Relaxed structures: CuAu(101) on Sc2O3(110) (bixbyite structure)

The metal film is strained to fit the substrate, and the learned potential PET-MAD placed it. DFT then relaxed the substrate's upper half and the film's two nearest planes, with the rest of the film rigid.

The substrate's slab alone (96 O and 64 Sc atoms), relaxed in r2SCAN+rVV10:
160
Lattice="5.6656 8.0123 0 -11.3311 8.0123 0 0 0 32.4142" pbc="T T F"
O -3.72 6.732 5.508
O -5.975 9.213 5.5
O 2.523 9.213 5.5
O -6.553 14.744 5.508
Sc 1.056 5.086 5.617
O -8.065 7.026 5.58
O 0.433 7.026 5.58
Sc -1.777 13.098 5.617
O 2.112 3.327 5.669
O -0.721 11.339 5.669
O -0.839 4.728 5.83
Sc -1.653 6.725 5.796
Sc -7.3 10.675 5.793
Sc 1.199 10.674 5.793
O -3.671 12.741 5.83
Sc -4.486 14.737 5.796
O -10.475 8.684 5.874
O -1.977 8.684 5.874
Sc -4.054 8.734 5.96
Sc 4.444 8.734 5.96
O -3.653 3.979 7
Sc -6.903 7.855 7.01
Sc 1.595 7.855 7.01
O -6.486 11.991 7
Sc 1.361 2.012 7.245
O -6.36 5.746 7.156
O 2.139 5.746 7.156
Sc -1.472 10.024 7.245
O -0.69 2.316 7.304
Sc -4.261 5.977 7.326
O -3.523 10.328 7.304
Sc -7.094 13.989 7.326
O -7.857 9.677 7.42
O 0.641 9.677 7.42
Sc -1.625 4.112 7.621
Sc -4.458 12.124 7.621
O -2.196 6.198 7.683
O -4.843 7.965 7.674
O 3.655 7.965 7.674
O -5.028 14.211 7.683
O -7.677 7.304 8.915
O 0.821 7.304 8.915
O -10.514 8.743 8.933
O -2.015 8.743 8.933
Sc -7.31 11.159 8.887
Sc 1.189 11.159 8.887
O 1.894 3.238 8.996
O -0.939 11.25 8.996
Sc -1.202 1.279 9.107
Sc -6.884 5.287 9.134
Sc 1.614 5.287 9.134
Sc -4.035 9.291 9.107
O -0.41 4.862 9.195
O -3.243 12.874 9.195
O -2.437 3.002 9.269
O -4.722 5.174 9.267
O -5.269 11.015 9.269
O -7.555 13.187 9.267
Sc -9.705 6.878 9.362
Sc -1.206 6.878 9.362
O -4.995 8.108 10.507
O 3.503 8.108 10.507
Sc -9.721 9.876 10.559
Sc -1.223 9.876 10.559
O -7.57 10.054 10.587
O 0.928 10.054 10.587
Sc -1.422 4.009 10.836
O -2.42 5.863 10.77
Sc -7.082 8.01 10.808
Sc 1.416 8.01 10.808
Sc -4.255 12.021 10.836
O -5.253 13.876 10.77
O -0.412 2.149 10.91
O -3.245 10.161 10.91
O -6.601 5.97 11.083
O 1.897 5.97 11.083
Sc -4.452 6.153 11.085
Sc 4.046 6.153 11.085
O -9.168 7.912 11.157
O -0.669 7.912 11.157
Sc -1.623 1.147 12.319
Sc -4.455 9.16 12.319
O 1.894 2.821 12.402
O -0.41 4.99 12.41
O -0.939 10.833 12.402
O -3.242 13.002 12.41
O -2.429 3.14 12.473
O -5.262 11.152 12.473
Sc -1.62 6.715 12.57
Sc -7.292 10.733 12.59
Sc 1.207 10.733 12.59
Sc -4.453 14.727 12.57
O -4.739 4.774 12.662
O -3.655 7.283 12.732
O 4.844 7.283 12.732
O -6.488 8.734 12.72
O 2.011 8.734 12.72
O -7.571 12.787 12.662
Sc -6.884 4.873 12.848
Sc 1.614 4.873 12.848
O -0.678 1.776 14.045
O -9.3 7.996 13.977
O -0.802 7.995 13.977
O -3.511 9.788 14.045
Sc -1.214 3.85 14.051
Sc -4.047 11.862 14.051
Sc 1.414 2.002 14.259
Sc -4.259 6.008 14.293
Sc 4.239 6.008 14.293
O -6.333 6.34 14.259
O 2.166 6.34 14.259
Sc -1.419 10.014 14.259
O -2.172 5.66 14.366
O -5.005 13.672 14.366
Sc -7.302 8.164 14.513
Sc 1.196 8.164 14.513
O -7.841 10.243 14.574
O 0.657 10.243 14.574
O 0.822 4.009 14.651
O -2.011 12.021 14.651
Sc -1.652 7.105 15.805
Sc -4.485 15.118 15.805
O -2.044 3.248 15.867
O -4.857 4.715 15.919
O -3.761 7.242 15.9
O 4.737 7.241 15.9
O -4.877 11.261 15.867
O -7.69 12.728 15.919
Sc -1.217 1.267 16.063
Sc -6.862 5.294 16.142
Sc 1.636 5.294 16.142
O -10.402 9.21 16.133
O -1.903 9.21 16.133
Sc -4.05 9.279 16.063
O -8.081 7.011 16.218
O 0.417 7.011 16.218
O -6.116 8.893 16.156
O 2.382 8.893 16.156
Sc -6.947 10.852 16.459
Sc 1.552 10.852 16.459
O 0.706 4.085 17.477
Sc -4.012 5.781 17.463
O -1.918 5.99 17.459
O -2.127 12.097 17.477
Sc -6.845 13.793 17.463
O -4.751 14.003 17.459
Sc -1.465 3.984 17.646
Sc -7.094 7.987 17.609
Sc 1.405 7.986 17.609
Sc -4.298 11.996 17.646
Sc 1.151 2.216 17.805
O -5.894 6.429 17.837
O 2.604 6.429 17.837
O -8.177 9.72 17.816
O 0.322 9.72 17.816
Sc -1.681 10.229 17.805
O -0.846 1.957 17.983
O -3.678 9.97 17.983
O -3.442 3.921 18.063
O -6.275 11.934 18.063

The strained film alone (40 Au and 40 Cu atoms), relaxed in r2SCAN+rVV10:
80
Lattice="5.6656 8.0123 0 -11.3311 8.0123 0 0 0 32.4142" pbc="T T F"
Au 0.454 3.113 20.177
Au -1.813 4.716 20.177
Au -4.079 6.318 20.177
Au 3.286 7.119 20.177
Au -6.345 7.921 20.177
Au 1.02 8.722 20.177
Au -8.611 9.523 20.177
Au -1.246 10.324 20.177
Au -3.512 11.927 20.177
Au -5.779 13.529 20.177
Cu 0.252 0.422 20.273
Cu -2.015 2.025 20.273
Cu -4.281 3.627 20.273
Cu 3.084 4.429 20.273
Cu -6.547 5.23 20.273
Cu 0.818 6.031 20.273
Cu -8.813 6.832 20.273
Cu -1.448 7.633 20.273
Cu -3.714 9.236 20.273
Cu -5.981 10.838 20.273
Cu 1.225 1.799 22.353
Cu -1.041 3.401 22.353
Au 1.497 4.586 22.366
Cu -3.307 5.004 22.353
Cu 4.058 5.805 22.353
Au -0.769 6.189 22.366
Cu -5.574 6.606 22.353
Cu 1.792 7.407 22.353
Au -3.036 7.791 22.366
Cu -7.84 8.209 22.353
Au 4.33 8.592 22.366
Cu -0.475 9.01 22.353
Au -5.302 9.394 22.366
Au 2.063 10.195 22.366
Cu -2.741 10.612 22.353
Au -7.568 10.996 22.366
Au -0.203 11.797 22.366
Cu -5.007 12.215 22.353
Au -2.469 13.4 22.366
Au -4.735 15.002 22.366
Au -0.28 2.073 24.517
Cu 2.269 3.275 24.517
Au -2.547 3.676 24.517
Cu 0.003 4.877 24.517
Au -4.813 5.278 24.517
Au 2.552 6.079 24.517
Cu -2.263 6.48 24.517
Au -7.079 6.88 24.517
Cu 5.102 7.281 24.517
Au 0.286 7.682 24.517
Cu -4.529 8.082 24.517
Au -9.345 8.483 24.517
Cu 2.836 8.883 24.517
Au -1.98 9.284 24.517
Cu -6.796 9.685 24.517
Cu 0.57 10.486 24.517
Au -4.246 10.887 24.517
Cu -1.697 12.088 24.517
Au -6.512 12.489 24.517
Cu -3.963 13.691 24.517
Cu 0.551 0.845 26.733
Cu -1.715 2.447 26.733
Au 0.834 3.649 26.733
Cu -3.982 4.05 26.733
Cu 3.384 4.851 26.733
Au -1.432 5.252 26.733
Cu -6.248 5.652 26.733
Cu 1.117 6.453 26.733
Au -3.698 6.854 26.733
Cu -8.514 7.255 26.733
Au 3.667 7.655 26.733
Cu -1.149 8.056 26.733
Au -5.965 8.457 26.733
Au 1.401 9.258 26.733
Cu -3.415 9.658 26.733
Au -8.231 10.059 26.733
Au -0.865 10.86 26.733
Cu -5.681 11.261 26.733
Au -3.132 12.463 26.733
Au -5.398 14.065 26.733
